Relaxed crystal structures

Ca4AuSb3 (P63/mmc), relaxed in r2SCAN:
{"group": "P6_3/mmc", "cell": {"a": 9.478, "c": 6.431}, "sites": [["Ca", "2c", "1/3", "2/3", 0.25], ["Ca", "6h", 0.8349, 0.6698, 0.25], ["Au", "2a", 0, 0, 0], ["Sb", "6g", 0.5, 0, 0]]}

Ca4AuSb3 (I-42d), relaxed in r2SCAN:
{"group": "I-42d", "cell": {"a": 9.412, "c": 10.354}, "sites": [["Au", "4a", 0, 0, 0], ["Sb", "4b", 0, 0, 0.5], ["Sb", "8d", 0.8841, 0.25, 0.125], ["Ca", "16e", 0.0803, 0.8183, 0.7792]]}

Ca4AuSb3 (P21/m), relaxed in r2SCAN:
{"group": "P2_1/m", "cell": {"a": 9.18, "b": 4.421, "c": 12.56, "beta": 100.25}, "sites": [["Au", "2e", 0.3024, 0.25, 0.2278], ["Sb", "2e", 0.2515, 0.25, 1.0096], ["Sb", "2e", 0.0797, 0.25, 0.3475], ["Sb", "2e", 0.5911, 0.25, 0.3364], ["Ca", "2e", 0.3493, 0.75, 0.407], ["Ca", "2e", 0.0663, 0.75, 0.1354], ["Ca", "2e", 0.4983, 0.75, 0.1335], ["Ca", "2e", 0.8459, 0.75, 0.3858]]}

Ca4AuSb3 (Pnma), relaxed in r2SCAN:
{"group": "Pnma", "cell": {"a": 12.789, "b": 4.653, "c": 16.036}, "sites": [["Ca", "4c", 0.332, 0.25, 0.2378], ["Ca", "4c", 0.5554, 0.25, 0.4251], ["Ca", "4c", 0.3224, 0.25, 0.988], ["Ca", "4c", 0.5744, 0.75, 0.2425], ["Au", "4c", 0.5634, 0.25, 0.9056], ["Sb", "4c", 0.6072, 0.25, 0.626], ["Sb", "4c", 0.7743, 0.25, 0.8876], ["Sb", "4c", 0.0562, 0.25, 0.3832]]}

Ca4AuSb3 (C2/m), relaxed in r2SCAN:
{"group": "C2/m", "cell": {"a": 26.185, "b": 4.671, "c": 8.026, "beta": 90.08}, "sites": [["Ca", "2a", 0, 0, 0], ["Ca", "2c", 0, 0, 0.5], ["Ca", "4i", 0.2258, 0, 0.8084], ["Ca", "4i", 0.627, 0, -0.0056], ["Ca", "4i", 0.3607, 0, 0.5242], ["Au", "4i", 0.9075, 0, 0.7513], ["Sb", "4i", 0.1093, 0, 0.7307], ["Sb", "4i", 0.8014, 0, 0.784], ["Sb", "4i", 0.4639, 0, 0.7493]]}

Ca4AuSb3 (C2/c), relaxed in r2SCAN:
{"group": "C2/c", "cell": {"a": 13.442, "b": 9.428, "c": 8.191, "beta": 92.1}, "sites": [["Ca", "8f", 0.1243, 0.1503, 0.1059], ["Ca", "8f", 0.1462, 0.4185, 0.5526], ["Au", "4e", 0, 0.8702, 0.25], ["Sb", "4e", 0, 0.3894, 0.25], ["Sb", "8f", 0.2, 0.1374, 0.749]]}

Ca4AuSb3 (Fdd2), relaxed in r2SCAN:
{"group": "Fdd2", "cell": {"a": 13.344, "b": 16.383, "c": 9.551}, "sites": [["Au", "8a", 0, 0, 0], ["Sb", "8a", 0, 0, 0.5035], ["Sb", "16b", 0.2023, -0.0038, -0.0028], ["Ca", "16b", 0.1049, 0.1705, 0.9609], ["Ca", "16b", 0.1299, 0.1577, 0.522]]}

Ca4AuSb3 (P21/c), relaxed in r2SCAN:
{"group": "P2_1/c", "cell": {"a": 9.504, "b": 8.216, "c": 8.126, "beta": 124.71}, "sites": [["Au", "2a", 0, 0, 0], ["Sb", "2b", 0.5, 0, 0], ["Sb", "4e", 0.2084, -0.003, 0.4057], ["Ca", "4e", 0.1434, 0.3473, 0.2211], ["Ca", "4e", 0.604, 0.3115, 0.2568]]}

Ca4AuSb3 (P-31m), relaxed in r2SCAN:
{"group": "P-31m", "cell": {"a": 8.244, "c": 13.353}, "sites": [["Au", "1a", 0, 0, 0], ["Au", "2d", "1/3", "2/3", 0.5], ["Sb", "1b", 0, 0, 0.5], ["Sb", "2c", "1/3", "2/3", 0], ["Sb", "2e", 0, 0, 0.199], ["Sb", "4h", "1/3", "2/3", 0.294], ["Ca", "6k", 0.3752, 0, 0.1329], ["Ca", "6k", 0.7059, 0, 0.3618]]}

Ca4AuSb3 (C2/m), relaxed in r2SCAN:
{"group": "C2/m", "cell": {"a": 16.152, "b": 4.74, "c": 8.266, "beta": 124.77}, "sites": [["Au", "2a", 0, 0, 0], ["Sb", "2d", 0, 0.5, 0.5], ["Sb", "4i", 0.2026, 0, 0.1998], ["Ca", "4i", 0.6239, 0, 0.3248], ["Ca", "4i", 0.1449, 0, 0.7638]]}

Ca4AuSb3 (Cc), relaxed in r2SCAN:
{"group": "Cc", "cell": {"a": 10.682, "b": 13.436, "c": 8.38, "beta": 129.48}, "sites": [["Ca", "4a", 0, 0.0059, 0], ["Ca", "4a", 0.0234, 0.2531, 0.6782], ["Ca", "4a", 0.1133, 0.4251, 0.3851], ["Ca", "4a", 0.3331, 0.1733, 0.3633], ["Au", "4a", 0.2778, 0.1665, 0.6892], ["Sb", "4a", 0.2343, 0.3715, 0.1058], ["Sb", "4a", 0.2938, 0.0529, 0.9784], ["Sb", "4a", 0.4825, 0.3163, 0.7663]]}

Ca4AuSb3 (P212121), relaxed in r2SCAN:
{"group": "P2_12_12_1", "cell": {"a": 9.378, "b": 9.274, "c": 10.589}, "sites": [["Au", "4a", -0.0253, 0.7117, 0.1323], ["Sb", "4a", -0.0011, 0.7553, 0.6298], ["Sb", "4a", 0.1176, 0.4936, 0.2654], ["Sb", "4a", 0.2372, 0.864, 0.0148], ["Ca", "4a", 0.0723, 0.5785, 0.8895], ["Ca", "4a", 0.912, 0.9344, 0.9183], ["Ca", "4a", 0.8249, 0.6844, 0.3724], ["Ca", "4a", 0.1832, 0.8484, 0.3265]]}

Ca4AuSb3 (Cc), relaxed in r2SCAN+rVV10:
{"group": "Cc", "cell": {"a": 10.604, "b": 13.372, "c": 8.326, "beta": 129.35}, "sites": [["Ca", "4a", 0, 0.0055, 0], ["Ca", "4a", 0.0262, 0.2537, 0.6769], ["Ca", "4a", 0.1156, 0.4245, 0.3848], ["Ca", "4a", 0.3353, 0.173, 0.3613], ["Au", "4a", 0.2794, 0.1648, 0.6867], ["Sb", "4a", 0.237, 0.3716, 0.1042], ["Sb", "4a", 0.2959, 0.0522, 0.979], ["Sb", "4a", 0.4833, 0.3165, 0.7637]]}

Ca4AuSb3 (C2/c), relaxed in r2SCAN+rVV10:
{"group": "C2/c", "cell": {"a": 13.428, "b": 9.329, "c": 8.148, "beta": 92.15}, "sites": [["Ca", "8f", 0.1229, 0.1484, 0.1066], ["Ca", "8f", 0.1473, 0.4213, 0.55], ["Au", "4e", 0, 0.8666, 0.25], ["Sb", "4e", 0, 0.3906, 0.25], ["Sb", "8f", 0.1995, 0.1406, 0.7498]]}

Ca4AuSb3 (P21/m), relaxed in r2SCAN:
{"group": "P2_1/m", "cell": {"a": 9.212, "b": 4.651, "c": 11.557, "beta": 106.21}, "sites": [["Ca", "2e", 0.0671, 0.25, 0.143], ["Ca", "2e", 0.1621, 0.25, 0.5035], ["Ca", "2e", 0.3323, 0.25, 0.8456], ["Ca", "2e", 0.6139, 0.25, 0.6578], ["Au", "2e", 0.3993, 0.25, 0.1472], ["Sb", "2e", 0.6171, 0.25, 0.3627], ["Sb", "2e", 0.7286, 0.25, 0.9698], ["Sb", "2e", 0.966, 0.25, 0.6856]]}
